Relaxed surfaces of IrMn3 (P63/mmc)

Miller indices refer to the conventional cell with roughly a = 5.4 Å, c = 4.4 Å. A slab's termination, or an adsorbate's site, needn't be the most stable one. Unless it was free, the lattice is the bulk crystal's, which may come from another functional.

A (0001) slab (6 Ir and 18 Mn atoms, net moment 25.2 μB), relaxed in r2SCAN:
24
Lattice="5.4072 0 0 -2.6244 4.7276 0 0 0 25.3704" pbc="T T F"
Mn -0.061 1.612 7.092
Mn 1.344 3.998 7.092
Mn -1.347 3.975 7.225
Ir 2.677 1.607 7.285
Ir 0.096 3.126 9.339
Mn 1.393 0.786 9.39
Mn 4.051 0.798 9.384
Mn 2.771 3.128 9.39
Mn -0.034 1.621 11.584
Ir 2.67 1.611 11.594
Mn -1.284 3.938 11.556
Mn 1.349 3.97 11.584
Mn 1.434 0.757 13.787
Mn 4.066 0.789 13.814
Ir 0.112 3.117 13.776
Mn 2.817 3.107 13.787
Mn 0.011 1.599 15.981
Ir 2.686 1.602 16.032
Mn -1.268 3.929 15.987
Mn 1.39 3.941 15.981
Mn 4.129 0.752 18.145
Ir 0.105 3.121 18.085
Mn 1.438 0.729 18.279
Mn 2.843 3.116 18.279

A (10-10) slab (6 Ir and 18 Mn atoms, net moment 25.4 μB), relaxed in r2SCAN:
24
Lattice="4.4202 0 0 0 5.4072 0 0 0 26.9808" pbc="T T F"
Mn 1.105 4.057 7.088
Mn 1.105 1.258 7.33
Mn 3.315 2.621 7.94
Ir 3.315 5.264 8.017
Ir 1.105 2.731 9.511
Mn 1.105 5.388 9.563
Mn 3.315 1.344 10.295
Mn 3.315 3.959 10.365
Mn 1.105 1.435 11.882
Mn 1.105 4.054 11.95
Ir 3.315 2.678 12.747
Mn 3.315 5.4 12.715
Ir 1.105 0.105 14.234
Mn 1.105 2.79 14.265
Mn 3.315 4.136 15.03
Mn 3.315 1.348 15.099
Mn 1.105 4.231 16.615
Mn 1.105 1.439 16.686
Mn 3.315 2.802 17.418
Ir 3.315 0.052 17.469
Mn 1.105 0.162 19.04
Ir 1.105 2.926 18.964
Mn 3.315 1.525 19.651
Mn 3.315 4.133 19.893

A (10-13) slab (16 Ir and 48 Mn atoms, net moment 68.1 μB), relaxed in r2SCAN:
64
Lattice="5.4072 0 0 -2.4661 14.8555 0 0 0 25.3418" pbc="T T F"
Mn 1.491 0.439 7.217
Mn 4.106 0.429 7.358
Mn 2.677 6.653 7.598
Ir 0.05 6.23 7.783
Mn 3.006 13.018 7.799
Ir 0.258 13.061 8.001
Mn 1.422 4.109 8.199
Mn 4.101 4.136 8.352
Mn 1.586 10.724 8.504
Mn -1.124 10.768 8.632
Ir 2.678 1.911 9.003
Mn 0.012 1.898 9.051
Mn 0.196 8.443 9.102
Ir 2.904 8.567 9.332
Mn -1.123 14.452 9.777
Mn 1.534 14.466 9.794
Mn 1.44 6.249 9.987
Mn 4.174 6.261 9.993
Ir 2.843 12.207 10.393
Mn 0.166 12.223 10.458
Ir 0.109 3.965 10.671
Mn 2.795 3.965 10.684
Mn 1.499 9.91 11.134
Mn -1.238 9.95 11.162
Mn 1.439 1.715 11.41
Mn 4.07 1.746 11.364
Ir 0.039 7.706 11.814
Mn 2.746 7.701 11.848
Ir 0.254 14.312 12.114
Mn 2.964 14.297 12.115
Mn 1.337 5.44 12.551
Mn 4.125 5.397 12.565
Mn 1.604 12.046 12.791
Mn -1.184 12.089 12.777
Mn -0.023 3.189 13.227
Ir 2.687 3.174 13.228
Mn 0.195 9.785 13.494
Ir 2.902 9.78 13.528
Mn 3.968 0.915 13.932
Mn 1.337 0.885 13.978
Mn -1.228 7.536 14.18
Mn 1.443 7.576 14.208
Mn 0.146 13.521 14.657
Ir 2.832 13.521 14.671
Ir 0.098 5.279 14.949
Mn 2.775 5.263 14.884
Mn -1.233 11.225 15.349
Mn 1.502 11.237 15.354
Mn 1.407 3.02 15.548
Mn 4.064 3.034 15.565
Ir 0.037 8.919 16.009
Mn 2.745 9.042 16.24
Mn -0.012 0.732 16.29
Ir 2.729 0.719 16.339
Mn 4.065 6.718 16.71
Mn 1.355 6.762 16.837
Mn -1.16 13.35 16.989
Mn 1.519 13.377 17.143
Ir 2.683 4.425 17.341
Mn -0.065 4.468 17.542
Ir 2.891 11.256 17.559
Mn 0.264 10.832 17.744
Mn 1.301 2.201 17.984
Mn 3.917 2.192 18.125

A (20-21) slab (10 Ir and 30 Mn atoms, net moment 41.9 μB), relaxed in r2SCAN:
40
Lattice="5.4072 0 0 -2.6244 10.025 0 0 0 23.014" pbc="T T F"
Mn 2.725 0.314 7.033
Mn -1.16 5.549 7.132
Mn 1.528 5.657 7.248
Mn 2.863 8.027 7.205
Ir 0.053 0.577 7.391
Mn 1.376 2.843 7.424
Mn 4.067 2.736 7.559
Ir 0.104 7.784 7.602
Ir 0.096 4.399 9.171
Mn 2.792 4.391 9.232
Mn -1.203 9.406 9.294
Mn 1.444 9.424 9.268
Ir 2.673 1.702 9.553
Mn 0.016 1.754 9.633
Mn -1.283 6.737 9.592
Mn 1.415 6.776 9.608
Mn 1.447 3.285 11.341
Mn 4.059 3.31 11.281
Ir 0.098 8.289 11.382
Mn 2.806 8.316 11.417
Mn -0.023 5.607 11.597
Ir 2.685 5.633 11.632
Mn 1.348 0.588 11.733
Mn 3.96 0.613 11.673
Mn -0.016 2.144 13.381
Mn 1.368 7.147 13.406
Mn -1.342 7.186 13.422
Ir 2.735 2.196 13.461
Mn 1.339 4.499 13.746
Mn 3.986 4.517 13.72
Mn -0.009 9.532 13.782
Ir 2.687 9.524 13.843
Ir 2.678 6.139 15.412
Mn 1.34 1.162 15.455
Mn 4.031 1.054 15.59
Ir -0.053 3.321 15.623
Mn -0.08 5.896 15.809
Mn 1.254 8.266 15.766
Mn -1.465 8.374 15.882
Mn 2.682 3.584 15.981
